Relaxed crystal structures

Al2GeSe (I-42d), relaxed in r2SCAN:
{"group": "I-42d", "cell": {"a": 5.72, "c": 11.566}, "sites": [["Al", "8d", 0.2319, 0.25, 0.125], ["Ge", "4a", 0, 0, 0], ["Se", "4b", 0, 0, 0.5]]}

Zn2TeSe (R3m), relaxed in r2SCAN:
{"group": "R3m", "cell": {"a": 4.171, "c": 20.402}, "sites": [["Zn", "3a", 0, 0, 0], ["Zn", "3a", 0, 0, 0.4896], ["Te", "3a", 0, 0, 0.6192], ["Se", "3a", 0, 0, 0.1201]]}

Sr2SeS (R-3m), relaxed in r2SCAN:
{"group": "R-3m", "cell": {"a": 4.352, "c": 21.336}, "sites": [["Sr", "6c", 0, 0, 0.2473], ["Se", "3a", 0, 0, 0], ["S", "3b", 0, 0, 0.5]]}

Zn2SeS (P-4m2), relaxed in r2SCAN:
{"group": "P-4m2", "cell": {"a": 3.909, "c": 5.523}, "sites": [["Zn", "2g", 0, 0.5, 0.263], ["Se", "1a", 0, 0, 0], ["S", "1c", 0.5, 0.5, 0.5]]}

Pb2TeSe (R-3m), relaxed in r2SCAN:
{"group": "R-3m", "cell": {"a": 4.496, "c": 21.988}, "sites": [["Pb", "6c", 0, 0, 0.2446], ["Te", "3a", 0, 0, 0], ["Se", "3b", 0, 0, 0.5]]}

Tl2SeS (Fmmm), relaxed in r2SCAN:
{"group": "Fmmm", "cell": {"a": 7.001, "b": 11.405, "c": 11.28}, "sites": [["Tl", "8f", 0.25, 0.25, 0.25], ["Tl", "8g", 0.2453, 0, 0], ["Se", "8i", 0, 0, 0.3214], ["S", "8h", 0, 0.1692, 0]]}

Cd2TeSe (P-4m2), relaxed in r2SCAN:
{"group": "P-4m2", "cell": {"a": 4.494, "c": 6.315}, "sites": [["Cd", "2g", 0, 0.5, 0.2678], ["Te", "1a", 0, 0, 0], ["Se", "1c", 0.5, 0.5, 0.5]]}

Cd2SeS (P3m1), relaxed in r2SCAN:
{"group": "P3m1", "cell": {"a": 4.247, "c": 6.923}, "sites": [["Cd", "1a", 0, 0, 0], ["Cd", "1b", "1/3", "2/3", 0.4788], ["Se", "1a", 0, 0, 0.6159], ["S", "1b", "1/3", "2/3", 0.1111]]}

Cd2SeS (P-4m2), relaxed in r2SCAN:
{"group": "P-4m2", "cell": {"a": 4.247, "c": 5.992}, "sites": [["Cd", "2g", 0, 0.5, 0.262], ["Se", "1a", 0, 0, 0], ["S", "1c", 0.5, 0.5, 0.5]]}

Mg2TeSe (R3m), relaxed in r2SCAN:
{"group": "R3m", "cell": {"a": 4.381, "c": 21.505}, "sites": [["Mg", "3a", 0, 0, 0], ["Mg", "3a", 0, 0, 0.4873], ["Te", "3a", 0, 0, 0.6171], ["Se", "3a", 0, 0, 0.1195]]}

Mg2SeS (P-4m2), relaxed in r2SCAN:
{"group": "P-4m2", "cell": {"a": 4.1, "c": 5.788}, "sites": [["Mg", "2g", 0, 0.5, 0.2627], ["Se", "1a", 0, 0, 0], ["S", "1c", 0.5, 0.5, 0.5]]}
